Relaxed surfaces of Sc2Co3Si (P63/mmc)

Miller indices refer to the conventional cell with roughly a = 4.9 Å, c = 7.7 Å. A slab's termination, or an adsorbate's site, needn't be the most stable one. Unless it was free, the lattice is the bulk crystal's, which may come from another functional.

A (10-12) slab (24 Co, 16 Sc and 8 Si atoms), relaxed in r2SCAN:
48
Lattice="4.9113 0 0 0 11.6421 0 0 0 26.3236" pbc="T T F"
Sc 0 3.132 7.644
Sc 2.456 9.66 8.12
Co 1.229 0.564 8.177
Co 3.683 0.564 8.177
Co 0 5.807 8.611
Si 0 8.148 8.746
Si 2.456 2.439 8.86
Co 0 10.526 9.231
Sc 2.456 6.68 9.298
Co 1.21 4.221 9.741
Co 3.701 4.221 9.741
Sc 0 1.648 10.218
Sc 2.456 11.511 10.404
Co 1.278 8.96 10.704
Co 3.634 8.96 10.704
Sc 0 6.434 11.117
Co 2.456 2.621 11.307
Si 2.456 5.05 11.692
Si 0 10.844 11.72
Co 2.456 7.465 12.13
Sc 0 3.633 12.313
Co 1.264 1.092 12.686
Co 3.647 1.092 12.686
Sc 2.456 10.175 13.09
Sc 0 8.422 13.232
Co 1.192 5.864 13.637
Co 3.719 5.864 13.637
Sc 2.456 3.324 14.009
Co 0 11.133 14.193
Si 0 1.907 14.63
Si 2.456 7.754 14.603
Co 0 4.335 15.015
Sc 2.456 0.522 15.205
Co 1.178 9.638 15.619
Co 3.733 9.638 15.619
Sc 0 7.087 15.919
Sc 2.456 5.308 16.106
Co 1.245 2.735 16.582
Co 3.666 2.735 16.582
Sc 0 0.276 17.024
Co 2.456 8.072 17.092
Si 0 4.517 17.463
Si 2.456 10.451 17.576
Co 2.456 1.15 17.712
Co 1.228 6.393 18.147
Co 3.684 6.393 18.147
Sc 0 8.939 18.202
Sc 2.456 3.821 18.679

A (0001) slab (24 Co, 16 Sc and 8 Si atoms), relaxed in r2SCAN:
48
Lattice="4.9113 0 0 0 8.5067 0 0 0 30.7966" pbc="T T F"
Si 0 0.001 7.612
Sc 2.456 7.198 7.908
Sc 0 2.769 7.969
Co 1.282 0.763 9.446
Co 3.629 0.763 9.446
Co 2.456 2.875 9.422
Co 1.227 4.957 9.414
Co 3.684 4.957 9.414
Co 0 6.996 9.421
Sc 0 2.847 10.884
Sc 2.456 7.096 10.861
Si 0 8.503 11.385
Si 2.456 4.259 11.498
Sc 2.456 1.419 11.958
Sc 0 5.68 11.957
Co 0 1.425 13.419
Co 1.177 3.518 13.411
Co 3.734 3.518 13.411
Co 2.456 5.738 13.408
Co 1.248 7.793 13.415
Co 3.664 7.793 13.415
Sc 2.456 1.42 14.882
Sc 0 5.671 14.878
Si 2.456 4.256 15.349
Si 0 8.504 15.448
Sc 0 2.833 15.915
Sc 2.456 7.089 15.918
Co 1.279 0.735 17.386
Co 3.633 0.735 17.386
Co 2.456 2.828 17.378
Co 1.208 4.967 17.381
Co 3.703 4.967 17.381
Co 0 7.022 17.389
Sc 0 2.835 18.839
Sc 2.456 7.08 18.84
Si 0 8.501 19.299
Si 2.456 4.257 19.412
Sc 2.456 1.406 19.913
Sc 0 5.664 19.935
Co 0 1.379 21.374
Co 1.173 3.49 21.351
Co 3.738 3.49 21.351
Co 2.456 5.765 21.376
Co 1.229 7.803 21.383
Co 3.683 7.803 21.383
Sc 2.456 1.485 22.827
Sc 0 5.562 22.888
Si 2.456 4.252 23.184

A (10-11) slab (36 Co, 24 Sc and 12 Si atoms), relaxed in r2SCAN:
72
Lattice="9.3433 0 0 -2.5817 9.4773 0 0 0 26.1505" pbc="T T F"
Si 3.484 0.947 7.671
Sc 5.154 9.09 7.943
Sc 6.386 4.237 7.952
Co -0.186 5.032 8.014
Co 1.251 0.349 8.061
Sc 1.722 2.998 8.38
Sc 0.417 7.763 8.393
Co 5.19 0.081 9.009
Co 4.508 2.555 9.015
Co 3.871 4.88 9.159
Co 3.233 7.25 9.162
Si 5.546 6.604 9.327
Si 6.789 1.849 9.426
Co -0.233 1.213 9.566
Co -0.885 3.565 9.568
Co -1.531 5.947 9.574
Co -2.171 8.327 9.569
Sc 1.22 5.42 10.167
Sc 2.522 0.687 10.257
Co 3.164 3.425 10.819
Co 1.875 8.125 10.818
Sc 4.645 8.892 10.849
Sc 5.933 4.169 10.854
Si 0.802 2.764 11.168
Si -0.483 7.502 11.168
Sc 5.029 1.367 11.584
Co 7.804 2.119 11.587
Sc 3.724 6.106 11.6
Co 6.507 6.868 11.571
Sc 0.336 0.092 12.223
Sc -0.936 4.834 12.205
Co 2.499 1.917 12.754
Co 1.825 4.354 12.751
Co 1.194 6.647 12.765
Co 0.538 9.089 12.765
Si 4.184 3.68 13.078
Si 2.885 8.426 13.072
Co 7.152 0.712 13.395
Co 6.531 3.018 13.385
Co 5.875 5.46 13.385
Co 5.244 7.752 13.399
Sc -0.028 2.537 13.926
Sc -1.339 7.272 13.945
Sc 3.345 6 14.549
Co 1.847 0.509 14.563
Sc 4.622 1.262 14.566
Co 0.562 5.238 14.579
Si 7.552 4.605 14.982
Si 6.267 9.342 14.982
Sc 2.425 3.214 15.301
Co 5.194 3.982 15.332
Sc 1.137 7.937 15.296
Co 3.905 8.681 15.33
Sc 7.129 1.942 15.893
Sc 5.849 6.686 15.982
Co 0.54 1.416 16.584
Co -0.103 3.779 16.581
Co -0.744 6.16 16.576
Co -1.389 8.541 16.581
Si 2.861 0.78 16.725
Si 1.523 5.502 16.823
Co 3.835 4.856 16.988
Co 3.198 7.226 16.991
Co 5.142 0.073 17.135
Co 4.461 2.548 17.141
Sc 6.651 4.344 17.757
Sc 5.347 9.107 17.77
Co 8.4 2.28 18.088
Co 7.255 7.074 18.136
Sc 1.915 3.016 18.206
Sc 0.683 7.868 18.198
Si 6.167 1.682 18.479

A (10-10) slab (18 Co, 12 Sc and 6 Si atoms), relaxed in r2SCAN:
36
Lattice="4.9113 0 0 0 7.9483 0 0 0 26.3309" pbc="T T F"
Sc 0 4.4 7.393
Sc 0 7.523 7.393
Co 2.456 5.961 7.502
Co 1.133 1.987 8.364
Co 3.778 1.987 8.364
Si 2.456 3.98 8.828
Si 2.456 7.943 8.828
Co 1.171 5.961 9.591
Co 3.74 5.961 9.591
Sc 0 0.495 10.305
Sc 0 3.479 10.305
Co 2.456 1.987 10.424
Sc 2.456 4.502 11.731
Co 0 5.961 11.697
Sc 2.456 7.42 11.731
Co 1.26 1.987 12.46
Co 3.651 1.987 12.46
Si 0 0 13.166
Si 0 3.974 13.166
Co 1.26 5.961 13.87
Co 3.651 5.961 13.87
Sc 2.456 0.528 14.6
Co 0 1.987 14.634
Sc 2.456 3.446 14.6
Co 2.456 5.961 15.906
Sc 0 4.47 16.025
Sc 0 7.453 16.025
Co 1.171 1.987 16.74
Co 3.74 1.987 16.74
Si 2.456 0.006 17.503
Si 2.456 3.969 17.503
Co 1.133 5.961 17.967
Co 3.778 5.961 17.967
Co 2.456 1.987 18.828
Sc 0 0.426 18.938
Sc 0 3.549 18.938

A (11-22) slab (30 Co, 20 Sc and 10 Si atoms), relaxed in r2SCAN:
60
Lattice="8.5067 0 0 0 9.3433 0 0 0 25.3452" pbc="T T F"
Co 1.457 5.038 7.743
Sc 7.07 1.717 8.214
Sc 5.707 6.148 8.202
Si 8.46 6.811 8.505
Si 4.339 2.18 8.565
Sc 1.549 2.483 8.556
Co 3.475 4.404 8.579
Co 7.871 4.442 8.638
Co 0.674 9.086 8.618
Sc 2.752 7.226 8.69
Co 4.934 9.213 8.698
Co 5.758 3.81 9.496
Co 6.969 8.431 9.474
Sc 2.827 0.384 10.327
Sc 1.431 5.008 10.332
Si 8.501 0.841 10.521
Co 7.815 3.135 10.535
Si 4.261 5.48 10.549
Co 4.92 7.804 10.511
Co 0.73 7.792 10.633
Co 3.514 3.102 10.667
Sc 5.692 1.235 10.861
Sc 7.077 5.913 10.863
Co 1.467 2.484 11.626
Co 2.779 7.166 11.618
Sc 5.649 3.715 12.387
Sc 7.103 8.389 12.38
Co 7.791 1.816 12.681
Co 3.537 1.856 12.677
Si 0 4.18 12.672
Co 0.715 6.544 12.664
Co 4.969 6.505 12.668
Si 4.253 8.852 12.672
Sc 2.858 4.645 12.958
Sc 1.404 9.314 12.964
Co 5.728 1.194 13.726
Co 7.039 5.876 13.719
Sc 1.43 2.447 14.482
Sc 2.814 7.125 14.484
Co 7.776 0.568 14.712
Co 4.993 5.259 14.677
Co 3.587 0.556 14.833
Si 4.246 2.88 14.796
Co 0.692 5.226 14.809
Si 0.006 7.519 14.823
Sc 7.076 3.352 15.013
Sc 5.679 7.976 15.017
Co 2.749 4.55 15.849
Co 1.537 9.272 15.87
Co 3.573 8.491 16.647
Sc 5.754 1.134 16.654
Co 0.635 3.918 16.706
Co 7.833 8.618 16.727
Si 0.047 1.549 16.84
Co 5.032 3.955 16.765
Sc 6.957 5.878 16.789
Si 4.168 6.18 16.779
Sc 2.8 2.213 17.143
Sc 1.437 6.643 17.13
Co 7.05 3.322 17.602

A (10-13) slab (30 Co, 20 Sc and 10 Si atoms, net moment 0.4 μB), relaxed in r2SCAN with the first 20 atoms held:
60
Lattice="4.9113 0 0 2.4557 15.0331 0 0 0 25.9333" pbc="T T F"
Sc 2.456 10.5 10.899
Co 3.645 13.094 10.999
Co 6.178 13.094 10.999
Sc 2.456 0.617 11.122
Co 4.911 4.393 11.737
Si 2.456 7.813 11.948
Co 4.911 11.232 12.158
Sc 2.456 15.008 12.773
Co 1.266 2.531 12.896
Co 3.645 2.531 12.896
Sc 2.456 5.125 12.996
Sc 4.911 6.89 13.148
Si 4.911 13.524 13.072
Co 3.722 9.484 13.248
Co 6.101 9.484 13.248
Sc 2.456 12.04 13.371
Co 2.456 0.783 13.986
Si 4.911 4.202 14.196
Co 2.456 7.622 14.407
Sc 4.911 11.398 15.022
Si 4.911 0.047 7.623
Co 2.456 3.383 7.947
Sc 4.911 7.28 8.182
Si 2.456 5.696 8.512
Sc 2.456 12.368 8.503
Sc 4.911 14.356 8.468
Co 3.686 9.753 8.709
Co 6.137 9.753 8.709
Co 1.223 1.652 8.802
Co 3.689 1.652 8.802
Sc 4.911 4.156 8.826
Co 2.456 7.929 9.453
Si 4.911 11.576 9.6
Co 2.456 14.813 9.994
Sc 2.456 3.582 10.507
Co 1.179 6.124 10.601
Co 3.733 6.124 10.601
Sc 4.911 8.709 10.77
Si 4.911 2.101 10.859
Sc 4.911 1.504 15.241
Si 2.456 9.886 15.243
Co 3.649 13.94 15.188
Co 6.174 13.94 15.188
Sc 2.456 3.302 15.371
Co 1.277 5.877 15.539
Co 3.634 5.877 15.539
Sc 4.911 8.407 15.618
Co 2.456 12.228 16.329
Si 2.456 0.443 16.537
Co 4.911 4.077 16.691
Sc 2.456 7.816 17.306
Co 3.666 10.37 17.258
Co 6.157 10.37 17.258
Co 1.235 2.254 17.434
Co 3.677 2.254 17.434
Si 4.911 6.31 17.638
Sc 2.456 14.751 17.607
Sc 4.911 12.622 17.679
Sc 2.456 4.723 17.964
Co 4.911 8.65 18.147

A (20-23) slab (42 Co, 28 Sc and 14 Si atoms, net moment 0.4 μB), relaxed in r2SCAN with the first 36 atoms held:
84
Lattice="4.9113 0 0 2.4557 20.3843 0 0 0 26.9627" pbc="T T F"
Co 3.645 14.404 11.22
Co 6.178 14.404 11.22
Co 2.456 4.17 11.272
Si 2.456 6.635 11.376
Co 2.456 9.1 11.479
Co 3.722 19.251 11.531
Co 6.101 19.251 11.531
Sc 2.456 11.924 11.985
Sc 4.911 5.334 12.149
Si 4.911 0.874 12.205
Sc 2.456 16.798 12.261
Sc 4.911 10.208 12.425
Co 1.266 2.881 12.879
Co 3.645 2.881 12.879
Co 4.911 13.031 12.931
Si 4.911 15.496 13.034
Co 4.911 17.961 13.138
Co 1.189 7.727 13.19
Co 3.722 7.727 13.19
Sc 2.456 0.4 13.643
Sc 2.456 14.194 13.807
Sc 2.456 5.274 13.92
Si 2.456 9.734 13.864
Sc 2.456 19.069 14.084
Co 3.722 11.742 14.537
Co 6.101 11.742 14.537
Co 4.911 1.508 14.589
Si 4.911 3.973 14.693
Co 4.911 6.438 14.796
Co 3.645 16.588 14.848
Co 6.178 16.588 14.848
Sc 4.911 9.261 15.302
Sc 2.456 2.671 15.466
Si 4.911 18.595 15.522
Sc 4.911 14.135 15.578
Sc 2.456 7.545 15.742
Sc 4.911 4.257 7.61
Co 4.911 7.054 8.211
Si 4.911 9.411 8.158
Co 4.911 11.785 8.337
Co 1.225 1.703 8.507
Co 3.687 1.703 8.507
Sc 2.456 8.096 8.715
Sc 4.911 14.495 8.76
Sc 4.911 19.54 8.836
Si 2.456 3.677 8.89
Sc 2.456 12.573 9.017
Co 1.223 5.604 9.514
Co 3.689 5.604 9.514
Co 2.456 15.738 9.71
Si 2.456 18.124 9.712
Co 4.911 0.18 9.799
Co 1.269 10.352 9.927
Co 3.643 10.352 9.927
Sc 4.911 3.082 10.341
Sc 4.911 16.904 10.542
Sc 4.911 7.92 10.601
Si 4.911 12.408 10.574
Sc 2.456 1.341 10.799
Co 1.173 0.223 16.229
Co 3.739 0.223 16.229
Co 2.456 10.376 16.287
Si 2.456 12.804 16.344
Co 2.456 15.285 16.398
Co 1.238 5.086 16.551
Co 3.673 5.086 16.551
Sc 2.456 18.061 16.934
Sc 4.911 11.548 17.077
Si 4.911 7.031 17.171
Sc 4.911 2.69 17.299
Sc 4.911 16.302 17.558
Co 1.242 9.037 17.764
Co 3.669 9.037 17.764
Co 2.456 3.677 17.864
Co 4.911 19.259 17.919
Si 2.456 1.318 18.044
Co 3.747 13.845 18.094
Co 6.075 13.845 18.094
Sc 2.456 6.508 18.49
Sc 2.456 11.559 18.824
Si 2.456 15.722 18.783
Sc 2.456 20.281 18.884
Co 3.649 17.823 19.247
Co 6.174 17.823 19.247
